Relaxed surfaces of KCuZrS3 (Cmcm)

Miller indices refer to the conventional cell with roughly a = 3.8 Å, b = 14.2 Å, c = 9.8 Å. A slab's termination, or an adsorbate's site, needn't be the most stable one. Unless it was free, the lattice is the bulk crystal's, which may come from another functional.

A (130) slab (8 Cu, 8 K, 24 S and 8 Zr atoms), relaxed in r2SCAN:
48
Lattice="9.0233 0 0 0 9.8076 0 0 0 26.6819" pbc="T T F"
K 0.476 7.356 8.253
Cu 5.906 7.356 8.314
S 6.834 5.383 8.531
S 3.682 7.356 8.463
S 6.834 9.328 8.531
S 4.963 2.452 9.213
K 8.254 2.452 9.19
Zr 4.528 4.975 9.235
Zr 4.528 9.736 9.235
S 1.932 0.484 9.325
S 1.932 4.42 9.325
Cu 2.788 2.452 10.106
Cu 3.601 7.356 10.788
K 7.242 7.356 11.257
S 1.352 7.356 11.351
S 4.544 5.446 11.625
S 4.544 9.266 11.625
Zr 1.909 0.05 11.821
Zr 1.909 4.853 11.821
S 8.506 0.532 12.276
S 8.506 4.372 12.276
S 2.704 2.452 12.416
K 5.884 2.452 12.362
Cu 0.466 2.452 12.992
Cu 1.196 7.356 13.69
K 4.801 7.356 14.32
S 7.981 7.356 14.266
S 2.18 5.436 14.406
S 2.18 9.276 14.406
Zr 8.776 4.954 14.861
Zr 8.776 9.757 14.861
S 6.142 0.542 15.057
S 6.142 4.362 15.057
S 0.31 2.452 15.331
K 3.443 2.452 15.425
Cu 7.084 2.452 15.894
Cu 7.898 7.356 16.576
Zr 6.157 0.071 17.447
Zr 6.157 4.832 17.447
S 8.753 5.388 17.357
S 8.753 9.323 17.357
K 2.432 7.356 17.491
S 5.723 7.356 17.468
S 3.851 0.479 18.15
S 7.003 2.452 18.219
S 3.851 4.425 18.15
K 1.186 2.452 18.429
Cu 4.779 2.452 18.367

A (011) slab (6 Cu, 6 K, 18 S and 6 Zr atoms), relaxed in r2SCAN:
36
Lattice="3.7523 0 0 0 17.1798 0 0 0 28.1963" pbc="T T F"
Cu 0 3.939 8.009
S 1.876 5.053 8.354
S 0 1.799 8.661
S 1.876 9.936 9.515
Zr 1.876 2.998 9.913
K 0 6.966 9.96
S 1.876 13.27 10.104
Zr 0 11.562 10.243
K 0 15.988 10.269
S 0 4.076 11.438
S 1.876 0.864 11.599
Cu 1.876 9.809 11.791
Cu 0 1.977 12.355
S 0 10.983 12.626
S 1.876 7.728 12.659
S 0 15.648 13.551
K 1.876 4.435 13.956
Zr 1.876 0.192 14.098
Zr 0 8.781 14.098
K 1.876 13.127 14.24
S 0 1.914 14.646
S 1.876 9.835 15.537
S 0 6.58 15.57
Cu 0 15.586 15.841
Cu 1.876 7.754 16.405
S 1.876 16.699 16.597
S 0 13.487 16.758
K 0 1.575 17.927
Zr 0 6.001 17.954
S 1.876 4.292 18.092
K 0 10.597 18.236
Zr 1.876 14.565 18.283
S 1.876 7.627 18.682
S 0 15.764 19.536
S 1.876 12.51 19.842
Cu 0 13.624 20.187

A (010) slab (4 Cu, 4 K, 12 S and 4 Zr atoms), relaxed in r2SCAN:
24
Lattice="3.7523 0 0 0 9.8076 0 0 0 29.8308" pbc="T T F"
K 0 7.356 8.216
S 1.876 5.438 9.681
S 1.876 9.273 9.681
S 0 2.452 10.489
Cu 1.876 7.356 10.947
Zr 0 0.051 11.401
Zr 0 4.853 11.401
Cu 1.876 2.452 11.863
S 0 7.356 12.287
S 1.876 0.534 13.101
S 1.876 4.37 13.101
K 1.876 7.356 14.819
K 0 2.452 15.012
S 0 5.438 16.73
S 0 9.274 16.73
S 1.876 2.452 17.544
Cu 0 7.356 17.968
Zr 1.876 4.955 18.43
Zr 1.876 9.757 18.43
Cu 0 2.452 18.883
S 1.876 7.356 19.342
S 0 0.534 20.149
S 0 4.369 20.149
K 1.876 2.452 21.615

A (001) slab (8 Cu, 8 K, 24 S and 8 Zr atoms), relaxed in r2SCAN:
48
Lattice="3.7523 0 0 0 14.1052 0 0 0 35.1751" pbc="T T F"
S 1.876 7.965 7.685
Cu 0 6.839 7.995
K 0 10.392 8.185
S 1.876 12.725 9.173
S 0 5.402 9.703
Zr 1.876 7.069 10.083
Zr 0 14.046 10.291
S 1.876 1.679 10.601
S 0 8.776 10.854
Cu 1.876 0.457 12.539
K 0 3.621 12.517
S 0 13.147 12.548
S 1.876 6.152 12.715
K 1.876 10.555 12.731
Cu 0 7.524 12.758
S 1.876 1.664 14.457
S 0 8.722 14.696
Zr 1.876 6.98 15.064
Zr 0 0.021 15.173
S 1.876 12.385 15.56
S 0 5.323 15.758
S 0 0.871 17.509
Cu 1.876 13.593 17.489
K 1.876 3.433 17.604
K 0 10.486 17.571
Cu 0 6.541 17.687
S 1.876 7.924 17.666
S 1.876 12.375 19.417
S 0 5.332 19.616
Zr 1.876 7.073 20.002
Zr 0 14.033 20.111
S 1.876 1.67 20.479
S 0 8.717 20.718
Cu 1.876 0.471 22.417
K 0 3.502 22.444
S 0 13.205 22.46
S 1.876 6.094 22.627
Cu 0 7.509 22.636
K 1.876 10.674 22.659
S 1.876 1.723 24.321
S 0 8.732 24.575
Zr 1.876 6.994 24.884
Zr 0 0.016 25.092
S 1.876 12.454 25.473
S 0 5.673 26.002
K 1.876 3.34 26.99
Cu 1.876 13.892 27.18
S 0 0.912 27.49

A (132) slab (10 Cu, 10 K, 30 S and 10 Zr atoms), relaxed in r2SCAN:
60
Lattice="9.0233 0 0 -4.342 11.4278 0 0 0 29.4307" pbc="T T F"
S -0.003 9.792 7.817
K 1.633 0.454 8.692
S 7.483 0.234 8.906
Cu 0.924 11.27 9.295
S 0.111 3.313 9.439
S 4.328 1.949 9.713
Zr 6.911 2.324 9.864
Zr -0.32 8.713 9.862
K 2.823 4.886 10.037
Cu -0.915 5.074 10.222
S 5.92 5.035 10.435
S -2.694 8.754 10.352
S 0.173 6.667 11.279
S 0.639 10.245 11.476
K 3.847 10.308 11.613
Cu -1.653 9.971 12.009
Zr -2.392 6.794 12.11
Zr 4.262 1.259 12.164
S 1.804 0.597 12.272
S 6.861 1.804 12.277
Cu 5.907 3.884 12.449
S 4.172 7.156 12.813
K 0.523 3.624 12.857
S 3.647 3.619 12.955
S -1.668 8.71 13.917
K 1.504 8.619 14.002
S 6.858 5.163 14.078
Cu 5.122 8.396 14.473
S 4.502 0.374 14.607
Zr 4.342 5.406 14.715
Zr -2.341 11.12 14.715
S 4.182 10.439 14.824
Cu 3.562 2.417 14.957
K 7.18 2.194 15.429
S 1.826 5.65 15.352
S 1.329 2.102 15.514
S 5.037 7.193 16.476
S 4.512 3.657 16.617
K -0.862 7.189 16.574
Cu 2.777 6.928 16.982
S 1.823 9.009 17.153
S -2.143 10.216 17.159
Zr 2.053 4.019 17.321
Zr 4.422 9.554 17.267
Cu 1.314 0.841 17.422
K 4.837 0.504 17.818
S 8.045 0.567 17.955
S -0.512 4.146 18.152
S 2.764 5.778 18.996
S 2.355 2.059 19.079
Cu 0.576 5.738 19.209
K 5.862 5.927 19.394
Zr -0.019 2.099 19.569
Zr 1.773 8.488 19.567
S 4.356 8.864 19.718
S -0.45 7.5 19.992
Cu 3.418 10.971 20.136
S 1.201 10.579 20.525
K -1.972 10.358 20.739
S -0.336 1.02 21.614

A (023) slab (8 Cu, 8 K, 24 S and 8 Zr atoms), relaxed in r2SCAN with the first 17 atoms held:
48
Lattice="3.7523 0 0 1.8762 23.3205 0 0 0 29.318" pbc="T T F"
K 1.876 14.89 12.4
Cu 3.752 3.748 12.64
Zr 3.752 10.735 13.176
Cu 3.752 17.721 13.712
K 1.876 6.58 13.952
S 1.876 18.969 14.291
S 3.752 0.5 14.421
S 1.876 12.063 14.376
Zr 1.876 2.274 14.659
S 3.752 4.048 14.897
S 3.752 15.806 14.942
S 3.752 8.899 15.027
K 3.752 21.289 15.366
Cu 1.876 10.147 15.606
Zr 1.876 17.134 16.142
Cu 3.752 0.8 16.678
K 3.752 12.978 16.918
Cu 3.752 5.013 8.081
S 1.876 6.168 8.236
S 3.752 2.998 9.04
K 3.752 8.142 9.674
Zr 1.876 4.362 10.113
K 3.752 0.272 11.147
Cu 1.876 11.432 11.151
S 3.752 12.554 11.306
S 3.752 17.464 11.416
S 3.752 5.672 11.453
S 3.752 20.864 11.471
Zr 1.876 19.195 11.857
S 1.876 9.365 12.012
S 1.876 2.519 12.073
S 1.876 2.035 17.226
S 3.752 18.479 17.297
Zr 3.752 8.684 17.457
S 1.876 7.009 17.835
S 1.876 10.408 17.897
S 1.876 22.189 17.888
S 1.876 15.308 17.975
K 3.752 4.286 18.196
Cu 3.752 16.628 18.574
Zr 1.876 0.189 19.214
K 1.876 19.596 19.92
S 3.752 1.596 20.245
Zr 1.876 15.163 20.451
S 3.752 13.571 20.789
S 3.752 16.959 20.826
S 3.752 21.782 21.127
Cu 1.876 22.938 21.274

A (133) slab (10 Cu, 10 K, 30 S and 10 Zr atoms), relaxed in r2SCAN with the first 25 atoms held:
60
Lattice="9.0233 0 0 -2.0014 13.1758 0 0 0 28.1403" pbc="T T F"
Cu 8.235 4.293 11.961
S 3.034 10.714 12.146
K 6.202 10.629 12.242
K 2.821 3.972 12.319
Zr 0 7.3 12.28
S 5.989 3.886 12.414
Cu 0.788 10.308 12.599
S 6.517 7.428 12.932
S -0.166 12.247 13.315
S 6.848 0.395 13.428
Zr 2.341 12.909 13.372
S 0.166 5.214 13.811
Cu 5.894 2.334 14.144
S 0.693 8.756 14.329
K 3.862 8.67 14.425
K 0.48 2.013 14.502
Zr 6.683 5.342 14.463
S 3.649 1.928 14.597
Cu 7.471 8.35 14.782
S 4.176 5.47 15.115
S 6.517 10.288 15.498
Zr 0 10.951 15.555
S 2.506 11.613 15.611
S 6.848 3.256 15.994
Cu 3.554 0.376 16.327
S 0.735 1.638 7.614
K 3.897 1.731 7.849
Cu 7.843 1.053 8.546
S 2.271 11.083 8.497
S 6.66 2.951 8.939
S 2.55 4.333 9.027
Zr 0.256 3.445 9.192
K -0.466 12.679 9.873
K 5.261 5.737 9.96
Cu 1.5 5.959 10.047
S 5.413 12.6 9.972
S -0.684 5.826 10.204
Zr 2.048 9.532 10.256
Cu 3.179 12.212 10.274
S -0.31 9.458 10.781
S 4.167 0.949 11.096
Zr 6.662 1.543 11.061
S 0.211 2.306 11.369
S 2.583 7.324 11.364
Zr 4.365 3.293 16.493
S 7.416 6.809 16.533
Cu 5.215 6.716 16.626
K 5.201 13 16.666
S 1.323 0.066 16.79
K 1.513 6.703 17.005
Zr 6.518 9.239 17.707
S 4.235 8.291 17.791
S 0.097 9.769 17.788
S 2.365 3.705 17.962
S 4.764 1.224 18.06
Zr 2.392 1.279 18.657
Cu -0.851 11.74 18.678
S 5.993 11.113 19.083
K 2.767 10.935 19.169
S 0.15 12.911 20.389

A (110) slab (6 Cu, 6 K, 18 S and 6 Zr atoms), relaxed in r2SCAN:
36
Lattice="7.2979 0 0 0 9.8076 0 0 0 26.1875" pbc="T T F"
S 1.164 5.346 8.118
S 1.164 9.365 8.118
Cu 0.291 7.356 8.246
K 2.612 2.452 8.29
S 5.606 7.356 9.285
S 6.969 2.452 9.436
Zr 6.64 4.989 9.656
Zr 6.64 9.722 9.656
K 2.718 7.356 10.257
S 4.287 0.496 10.798
S 4.287 4.408 10.798
Cu 5.398 2.452 11.184
Cu 6.392 7.356 11.481
S 0.324 5.459 11.859
S 0.324 9.252 11.859
K 1.846 2.452 11.982
S 4.525 7.356 12.855
Zr 5.369 0 13.094
Zr 5.369 4.904 13.094
S 6.212 2.452 13.333
K 1.593 7.356 14.205
S 3.116 0.555 14.328
S 3.116 4.348 14.328
Cu 4.345 2.452 14.706
Cu 5.339 7.356 15.003
S 6.45 5.399 15.39
S 6.45 9.312 15.39
K 0.721 2.452 15.93
Zr 4.098 0.086 16.531
Zr 4.098 4.818 16.531
S 3.768 7.356 16.752
S 5.131 2.452 16.902
Cu 3.148 2.452 17.941
K 0.827 7.356 17.898
S 2.276 0.442 18.069
S 2.276 4.461 18.069
